Relaxed structures: Fm-3m BaO(100) on Fdd2 Sr3As4(110)

9 cells of BaO(100) on 2 of Sr3As4(110), with [01-1] along [1-10]; the film is strained by +2.3% and −0.6% in the plane and −0.3% along its normal. The learned potential PET-MAD placed the film on the substrate, for up to three pairs of terminations. DFT then relaxed up to 6 Å on each side of the interface, with the rest of the substrate held and the rest of the film rigid, and the same atoms of each slab alone.

The interface (64 As, 63 Ba, 63 O and 48 Sr atoms), relaxed in r2SCAN+rVV10:
238
Lattice="0 11.6323 0 -11.9673 0 0 0 0 56" pbc="T T F"
As -11.874 8.869 7.43
As -5.891 8.869 7.43
Sr -10.629 6.184 8.284
Sr -4.645 6.184 8.284
Sr -6.062 0.095 8.406
Sr -0.079 0.095 8.406
As -6.018 3.261 8.993
As -0.035 3.261 8.993
As -7.526 5.221 9.116
As -1.542 5.221 9.116
As -10.266 9.26 9.216
As -4.282 9.26 9.216
Sr -7.408 8.394 10.125
Sr -1.425 8.394 10.125
Sr -8.975 2.768 10.298
Sr -2.991 2.768 10.298
As -7.66 0.033 10.977
As -1.677 0.033 10.977
As -11.935 1.852 11.127
As -5.951 1.852 11.127
As -10.412 7.593 11.139
As -4.428 7.593 11.139
Sr -6.142 4.958 12.024
Sr -0.159 4.958 12.024
Sr -10.628 10.704 12.095
Sr -4.644 10.704 12.095
As -6.093 7.98 12.936
As -0.109 7.98 12.936
As -9.085 4.154 13.076
As -3.101 4.154 13.076
Sr -7.63 1.411 13.929
Sr -1.646 1.411 13.929
Sr -9.126 7.187 13.979
Sr -3.142 7.187 13.979
As -10.581 0.531 14.9
As -4.597 0.531 14.9
As -7.465 4.54 14.909
As -1.482 4.54 14.909
As -8.961 10.291 14.855
As -2.978 10.291 14.855
Sr -10.464 3.69 15.865
Sr -4.48 3.69 15.865
Sr -11.96 9.506 15.865
Sr -5.976 9.506 15.865
As -7.465 2.841 16.821
As -1.482 2.841 16.821
As -10.581 6.849 16.83
As -4.597 6.849 16.83
As -8.961 8.722 16.875
As -2.978 8.722 16.875
Sr -9.126 0.194 17.752
Sr -3.142 0.194 17.752
Sr -7.63 5.969 17.801
Sr -1.646 5.969 17.801
As -9.085 3.227 18.654
As -3.101 3.227 18.654
As -6.093 11.033 18.794
As -0.109 11.033 18.794
Sr -10.622 8.29 19.648
Sr -4.638 8.29 19.648
Sr -6.134 2.433 19.697
Sr -0.15 2.433 19.697
As -11.953 5.538 20.573
As -5.969 5.538 20.573
As -7.589 7.41 20.618
As -1.605 7.41 20.618
As -10.457 11.419 20.628
As -4.474 11.419 20.628
Sr -8.968 4.753 21.583
Sr -2.984 4.753 21.583
Sr -7.472 10.569 21.583
Sr -1.488 10.569 21.583
As -7.589 2.096 22.549
As -1.605 2.096 22.549
As -10.457 9.72 22.539
As -4.474 9.72 22.539
As -11.953 3.969 22.593
As -5.969 3.969 22.593
Sr -10.622 1.216 23.519
Sr -4.638 1.216 23.519
Sr -6.134 7.073 23.47
Sr -0.15 7.073 23.47
As -9.047 6.29 24.441
As -6.093 10.106 24.372
As -0.109 10.106 24.372
As -3.154 6.269 24.453
Sr -1.679 3.582 25.332
Sr -7.623 3.561 25.415
Sr -3.198 9.274 25.425
Sr -9.119 9.283 25.454
As -1.464 6.774 26.236
As -8.982 0.76 26.321
As -2.957 0.756 26.321
As -7.385 6.708 26.312
As -10.73 2.548 26.507
As -4.612 2.581 26.613
Sr -11.965 11.406 27.082
Sr -10.402 5.905 27.185
Sr -5.999 11.538 27.174
Sr -4.31 5.776 27.382
As -1.234 5.084 28.028
As -7.263 5.062 28.227
As -4.571 9.024 28.354
As -8.959 10.939 28.42
As -3.023 10.97 28.4
As -10.53 9.043 28.527
Sr -2.652 2.365 29.209
Sr -9.515 2.297 29.291
Sr -7.462 8.216 29.274
Sr -1.739 8.241 29.279
As -9.088 5.327 29.788
As -2.432 5.342 30.227
O -10.25 1.665 31.544
O -2.601 1.577 31.552
O -6.806 8.969 31.635
O -2.086 9.141 31.735
Ba -4.332 11.203 31.699
Ba -0.209 10.966 31.783
Ba -4.526 7.237 31.952
Ba -8.348 11.077 31.973
Ba -0.248 3.432 32.07
O -6.367 1.303 32.21
Ba -4.475 3.48 32.169
Ba -0.247 7.153 32.213
Ba -8.194 3.464 32.307
Ba -8.509 7.175 32.388
O -10.438 9.257 32.434
O -6.333 5.395 32.481
O -2.707 5.389 32.539
O -10.51 5.212 32.557
O -4.316 11.064 34.576
Ba -2.363 1.412 34.735
Ba -2.381 9.179 34.671
O -0.397 11.222 34.681
Ba -10.342 1.415 34.826
Ba -6.311 1.361 34.813
O -0.382 3.262 34.805
Ba -6.353 9.208 34.826
O -8.361 11.156 34.792
O -8.373 3.334 34.898
O -4.349 3.3 34.867
Ba -2.336 5.306 34.924
O -0.391 7.263 34.86
O -4.414 7.425 34.861
Ba -10.391 9.252 34.922
Ba -10.341 5.272 35.011
Ba -6.252 5.357 34.974
O -8.313 7.27 34.973
O -10.345 1.433 37.622
O -6.356 1.433 37.622
O -2.367 1.433 37.622
Ba -8.351 3.372 37.622
Ba -4.362 3.372 37.622
Ba -0.373 3.372 37.622
O -10.345 5.311 37.622
O -6.356 5.311 37.622
O -2.367 5.311 37.622
Ba -8.351 7.25 37.622
Ba -4.362 7.25 37.622
Ba -0.373 7.25 37.622
O -10.345 9.188 37.622
O -6.356 9.188 37.622
O -2.367 9.188 37.622
Ba -8.351 11.127 37.622
Ba -4.362 11.127 37.622
Ba -0.373 11.127 37.622
Ba -10.345 1.433 40.371
Ba -6.356 1.433 40.371
Ba -2.367 1.433 40.371
O -8.351 3.372 40.371
O -4.362 3.372 40.371
O -0.373 3.372 40.371
Ba -10.345 5.311 40.371
Ba -6.356 5.311 40.371
Ba -2.367 5.311 40.371
O -8.351 7.25 40.371
O -4.362 7.25 40.371
O -0.373 7.25 40.371
Ba -10.345 9.188 40.371
Ba -6.356 9.188 40.371
Ba -2.367 9.188 40.371
O -8.351 11.127 40.371
O -4.362 11.127 40.371
O -0.373 11.127 40.371
O -10.345 1.433 43.12
O -6.356 1.433 43.12
O -2.367 1.433 43.12
Ba -8.351 3.372 43.12
Ba -4.362 3.372 43.12
Ba -0.373 3.372 43.12
O -10.345 5.311 43.12
O -6.356 5.311 43.12
O -2.367 5.311 43.12
Ba -8.351 7.25 43.12
Ba -4.362 7.25 43.12
Ba -0.373 7.25 43.12
O -10.345 9.188 43.12
O -6.356 9.188 43.12
O -2.367 9.188 43.12
Ba -8.351 11.127 43.12
Ba -4.362 11.127 43.12
Ba -0.373 11.127 43.12
Ba -10.343 1.438 45.885
Ba -6.354 1.438 45.885
Ba -2.365 1.438 45.885
O -8.361 3.377 45.943
O -4.372 3.377 45.943
O -0.383 3.377 45.943
Ba -10.343 5.316 45.885
Ba -6.354 5.316 45.885
Ba -2.365 5.316 45.885
O -8.361 7.255 45.943
O -4.372 7.255 45.943
O -0.383 7.255 45.943
Ba -10.343 9.193 45.885
Ba -6.354 9.193 45.885
Ba -2.365 9.193 45.885
O -8.361 11.132 45.943
O -4.372 11.132 45.943
O -0.383 11.132 45.943
O -10.352 1.425 48.463
O -6.363 1.425 48.463
O -2.374 1.425 48.463
O -10.352 5.303 48.463
O -6.363 5.303 48.463
O -2.374 5.303 48.463
O -10.352 9.18 48.463
O -6.363 9.18 48.463
O -2.374 9.18 48.463
Ba -8.353 3.372 48.594
Ba -4.364 3.372 48.594
Ba -0.374 3.372 48.594
Ba -8.353 7.249 48.594
Ba -4.364 7.249 48.594
Ba -0.374 7.249 48.594
Ba -8.353 11.127 48.594
Ba -4.364 11.127 48.594
Ba -0.374 11.127 48.594

The strained slab of Fm-3m BaO(100) alone (63 Ba and 63 O atoms), relaxed in r2SCAN+rVV10:
126
Lattice="0 11.6323 0 -11.9673 0 0 0 0 30.24" pbc="T T F"
Ba -8.348 3.379 6.905
Ba -4.363 3.379 6.905
Ba -0.374 3.375 6.905
Ba -8.351 7.252 6.905
Ba -4.357 7.258 6.906
Ba -0.37 7.254 6.906
Ba -8.351 11.132 6.905
Ba -4.362 11.134 6.905
Ba -0.37 11.131 6.906
O -10.357 1.437 7.036
O -6.365 1.437 7.036
O -2.377 1.439 7.036
O -10.354 5.319 7.037
O -6.371 5.311 7.036
O -2.378 5.315 7.036
O -10.357 9.194 7.037
O -6.367 9.194 7.037
O -2.381 9.19 7.037
O -8.348 3.377 9.537
O -4.36 3.379 9.537
O -0.37 3.377 9.535
O -8.349 7.256 9.536
O -4.36 7.255 9.536
O -0.37 7.255 9.536
O -8.349 11.133 9.536
O -4.359 11.133 9.537
O -0.372 11.132 9.536
Ba -10.344 1.444 9.613
Ba -6.356 1.44 9.614
Ba -2.366 1.442 9.613
Ba -10.346 5.322 9.613
Ba -6.356 5.317 9.615
Ba -2.367 5.319 9.613
Ba -10.342 9.198 9.614
Ba -6.353 9.194 9.612
Ba -2.366 9.198 9.614
O -10.341 1.439 12.377
O -6.352 1.439 12.377
O -2.363 1.439 12.377
Ba -8.347 3.378 12.377
Ba -4.357 3.378 12.377
Ba -0.368 3.378 12.377
O -10.341 5.317 12.377
O -6.352 5.317 12.377
O -2.363 5.317 12.377
Ba -8.347 7.255 12.377
Ba -4.357 7.255 12.377
Ba -0.368 7.255 12.377
O -10.341 9.194 12.377
O -6.352 9.194 12.377
O -2.363 9.194 12.377
Ba -8.347 11.133 12.377
Ba -4.357 11.133 12.377
Ba -0.368 11.133 12.377
Ba -10.341 1.439 15.126
Ba -6.352 1.439 15.126
Ba -2.363 1.439 15.126
O -8.347 3.378 15.126
O -4.357 3.378 15.126
O -0.368 3.378 15.126
Ba -10.341 5.317 15.126
Ba -6.352 5.317 15.126
Ba -2.363 5.317 15.126
O -8.347 7.255 15.126
O -4.357 7.255 15.126
O -0.368 7.255 15.126
Ba -10.341 9.194 15.126
Ba -6.352 9.194 15.126
Ba -2.363 9.194 15.126
O -8.347 11.133 15.126
O -4.357 11.133 15.126
O -0.368 11.133 15.126
O -10.341 1.439 17.875
O -6.352 1.439 17.875
O -2.363 1.439 17.875
Ba -8.347 3.378 17.875
Ba -4.357 3.378 17.875
Ba -0.368 3.378 17.875
O -10.341 5.317 17.875
O -6.352 5.317 17.875
O -2.363 5.317 17.875
Ba -8.347 7.255 17.875
Ba -4.357 7.255 17.875
Ba -0.368 7.255 17.875
O -10.341 9.194 17.875
O -6.352 9.194 17.875
O -2.363 9.194 17.875
Ba -8.347 11.133 17.875
Ba -4.357 11.133 17.875
Ba -0.368 11.133 17.875
Ba -10.338 1.444 20.64
Ba -6.349 1.444 20.64
Ba -2.36 1.444 20.64
Ba -10.338 5.322 20.64
Ba -6.349 5.322 20.64
Ba -2.36 5.322 20.64
Ba -10.338 9.199 20.64
Ba -6.349 9.199 20.64
Ba -2.36 9.199 20.64
O -8.357 3.383 20.698
O -4.368 3.383 20.698
O -0.379 3.383 20.698
O -8.357 7.26 20.698
O -4.368 7.26 20.698
O -0.379 7.26 20.698
O -8.357 11.138 20.698
O -4.368 11.138 20.698
O -0.379 11.138 20.698
O -10.347 1.431 23.219
O -6.358 1.431 23.219
O -2.369 1.431 23.219
O -10.347 5.308 23.219
O -6.358 5.308 23.219
O -2.369 5.308 23.219
O -10.347 9.186 23.219
O -6.358 9.186 23.219
O -2.369 9.186 23.219
Ba -8.348 3.377 23.349
Ba -4.359 3.377 23.349
Ba -0.37 3.377 23.349
Ba -8.348 7.255 23.349
Ba -4.359 7.255 23.349
Ba -0.37 7.255 23.349
Ba -8.348 11.132 23.349
Ba -4.359 11.132 23.349
Ba -0.37 11.132 23.349
